Relaxed surfaces of GeI2Ca2Sr (C2)

Miller indices refer to the conventional cell with roughly a = 7.9 Å, b = 13.7 Å, c = 8.0 Å, beta = 109.1°. A slab's termination, or an adsorbate's site, needn't be the most stable one. Unless it was free, the lattice is the bulk crystal's, which may come from another functional.

A (001) slab (16 Ca, 8 Ge, 16 I and 8 Sr atoms), relaxed in r2SCAN+rVV10:
48
Lattice="7.9485 0 0 0 13.6732 0 0 0 30.5923" pbc="T T F"
I 1.26 4.7 7.848
I 1.508 0.161 7.9
I 0.837 8.777 7.927
Sr 2.391 11.12 9.669
Ca 2.324 2.576 9.928
Sr 6.608 4.381 9.874
Ca 2.723 6.791 9.872
Ca 6.628 9.35 10.13
Ca 7.141 13.666 10.094
Ge 3.995 9.063 11.311
I 4.006 0.05 11.396
Ge 3.948 4.557 11.38
Ge 7.922 2.266 11.612
Ge 0.048 11.4 11.625
I 7.942 6.882 11.748
Ca 5.393 2.555 12.95
Ca 4.913 6.816 12.894
Ca 1.62 9.404 12.983
Ca 1.082 0.009 13.09
Sr 5.374 11.18 13.114
Sr 1.503 4.304 13.238
I 6.623 0.116 15.342
I 2.804 1.974 15.263
I 6.566 4.669 15.301
I 2.623 6.953 15.25
I 6.441 8.811 15.329
I 2.68 11.506 15.291
Sr 7.743 11.141 17.354
Sr 3.872 4.343 17.478
Ca 0.215 6.846 17.502
Ca 7.626 2.567 17.609
Ca 3.853 9.392 17.643
Ca 4.333 13.653 17.698
I 1.304 0.045 18.845
Ge 1.249 4.564 18.968
Ge 1.324 9.102 18.98
I 5.24 6.886 19.196
Ge 5.298 11.394 19.212
Ge 5.251 2.226 19.281
Ca 2.618 2.514 20.462
Ca 2.105 6.829 20.499
Ca 6.922 9.413 20.664
Sr 2.637 11.217 20.718
Ca 6.523 13.628 20.72
Sr 6.855 4.284 20.924
I 0.461 1.94 22.666
I 7.738 6.998 22.692
I 0.037 11.537 22.744

A (001) slab with CO added as an adsorbate (1 C, 16 Ca, 8 Ge, 16 I, 1 O and 8 Sr atoms), relaxed in r2SCAN+rVV10 with the first 27 atoms held:
50
Lattice="7.9485 0 0 0 13.6732 0 0 0 30.5923" pbc="T T F"
I 1.26 4.7 6.598
I 1.508 0.161 6.65
I 0.837 8.777 6.677
Sr 2.391 11.12 8.419
Sr 6.608 4.381 8.624
Ca 2.723 6.791 8.622
Ca 2.324 2.576 8.678
Ca 7.141 13.666 8.844
Ca 6.628 9.35 8.88
I 4.006 0.05 10.146
Ge 3.948 4.557 10.13
Ge 3.995 9.063 10.061
Ge 7.922 2.266 10.362
Ge 0.048 11.4 10.375
I 7.942 6.882 10.498
Ca 4.913 6.816 11.644
Ca 5.393 2.555 11.7
Ca 1.62 9.404 11.733
Ca 1.082 0.009 11.84
Sr 5.374 11.18 11.864
Sr 1.503 4.304 11.988
I 2.804 1.974 14.013
I 2.623 6.953 14
I 2.68 11.506 14.041
I 6.623 0.116 14.092
I 6.566 4.669 14.051
I 6.441 8.811 14.079
Sr 7.755 11.156 16.148
Sr 3.781 4.433 16.169
Ca 7.727 2.539 16.281
Ca 0.171 6.847 16.293
Ca 3.846 9.365 16.433
Ca 4.333 13.521 16.365
I 1.375 0.092 17.629
Ge 5.299 2.195 17.804
Ge 1.201 4.543 17.753
Ge 1.31 9.093 17.757
I 5.201 6.852 17.983
Ge 5.279 11.372 17.966
Ca 2.038 6.821 19.301
Ca 2.682 2.656 19.396
Ca 6.907 9.416 19.449
Sr 2.632 11.233 19.504
Ca 6.527 13.627 19.523
C 5.152 1.884 19.835
Sr 6.708 4.234 19.799
O 4.669 2.849 20.542
I 0.502 1.936 21.428
I 7.671 6.982 21.46
I 0.037 11.502 21.526

A (001) slab with CO added as an adsorbate (1 C, 16 Ca, 8 Ge, 16 I, 1 O and 8 Sr atoms), relaxed in r2SCAN+rVV10 with the first 27 atoms held:
50
Lattice="7.9485 0 0 0 13.6732 0 0 0 30.5923" pbc="T T F"
I 1.26 4.7 6.598
I 1.508 0.161 6.65
I 0.837 8.777 6.677
Sr 2.391 11.12 8.419
Sr 6.608 4.381 8.624
Ca 2.723 6.791 8.622
Ca 2.324 2.576 8.678
Ca 7.141 13.666 8.844
Ca 6.628 9.35 8.88
I 4.006 0.05 10.146
Ge 3.948 4.557 10.13
Ge 3.995 9.063 10.061
Ge 7.922 2.266 10.362
Ge 0.048 11.4 10.375
I 7.942 6.882 10.498
Ca 4.913 6.816 11.644
Ca 5.393 2.555 11.7
Ca 1.62 9.404 11.733
Ca 1.082 0.009 11.84
Sr 5.374 11.18 11.864
Sr 1.503 4.304 11.988
I 2.804 1.974 14.013
I 2.623 6.953 14
I 2.68 11.506 14.041
I 6.623 0.116 14.092
I 6.566 4.669 14.051
I 6.441 8.811 14.079
Sr 7.776 11.122 16.078
Sr 3.79 4.327 16.286
Ca 0.23 6.9 16.31
Ca 4.353 13.621 16.339
Ca 7.562 2.592 16.391
Ca 3.848 9.419 16.441
I 1.291 0.088 17.385
Ge 1.185 4.567 17.776
Ge 1.355 9.166 17.798
Ge 5.341 11.443 17.922
I 5.208 6.882 17.955
Ge 5.162 2.138 18.101
Ca 2.501 2.404 19.302
Ca 2.072 6.859 19.309
Ca 6.956 9.471 19.456
Sr 2.734 11.486 19.526
Ca 6.717 13.585 19.486
C 4.439 0.361 19.701
Sr 6.78 4.312 19.717
O 3.257 0.339 20.058
I 0.268 2.025 21.498
I 7.667 7.018 21.464
I 0.102 11.526 21.545

A (001) slab with CO added as an adsorbate (1 C, 16 Ca, 8 Ge, 16 I, 1 O and 8 Sr atoms), relaxed in r2SCAN+rVV10 with the first 27 atoms held:
50
Lattice="7.9485 0 0 0 13.6732 0 0 0 30.5923" pbc="T T F"
I 1.26 4.7 6.598
I 1.508 0.161 6.65
I 0.837 8.777 6.677
Sr 2.391 11.12 8.419
Sr 6.608 4.381 8.624
Ca 2.723 6.791 8.622
Ca 2.324 2.576 8.678
Ca 7.141 13.666 8.844
Ca 6.628 9.35 8.88
I 4.006 0.05 10.146
Ge 3.948 4.557 10.13
Ge 3.995 9.063 10.061
Ge 7.922 2.266 10.362
Ge 0.048 11.4 10.375
I 7.942 6.882 10.498
Ca 4.913 6.816 11.644
Ca 5.393 2.555 11.7
Ca 1.62 9.404 11.733
Ca 1.082 0.009 11.84
Sr 5.374 11.18 11.864
Sr 1.503 4.304 11.988
I 2.804 1.974 14.013
I 2.623 6.953 14
I 2.68 11.506 14.041
I 6.623 0.116 14.092
I 6.566 4.669 14.051
I 6.441 8.811 14.079
Sr 7.739 11.115 16.113
Sr 3.807 4.338 16.204
Ca 0.271 6.868 16.289
Ca 7.592 2.604 16.417
Ca 3.848 9.423 16.391
Ca 4.305 13.661 16.435
I 1.251 0.025 17.564
I 5.323 6.921 17.684
Ge 1.243 4.565 17.837
Ge 1.347 9.103 17.764
Ge 5.173 2.266 18.035
Ge 5.294 11.433 17.967
Ca 2.507 2.39 19.266
Ca 2.152 6.819 19.366
Ca 6.918 9.418 19.414
Sr 2.639 11.221 19.485
Ca 6.493 13.658 19.499
Sr 6.622 4.39 19.754
C 3.477 4.415 20.003
O 3.96 5.45 20.36
I 0.24 1.993 21.432
I 7.691 7.053 21.451
I 0.034 11.567 21.484
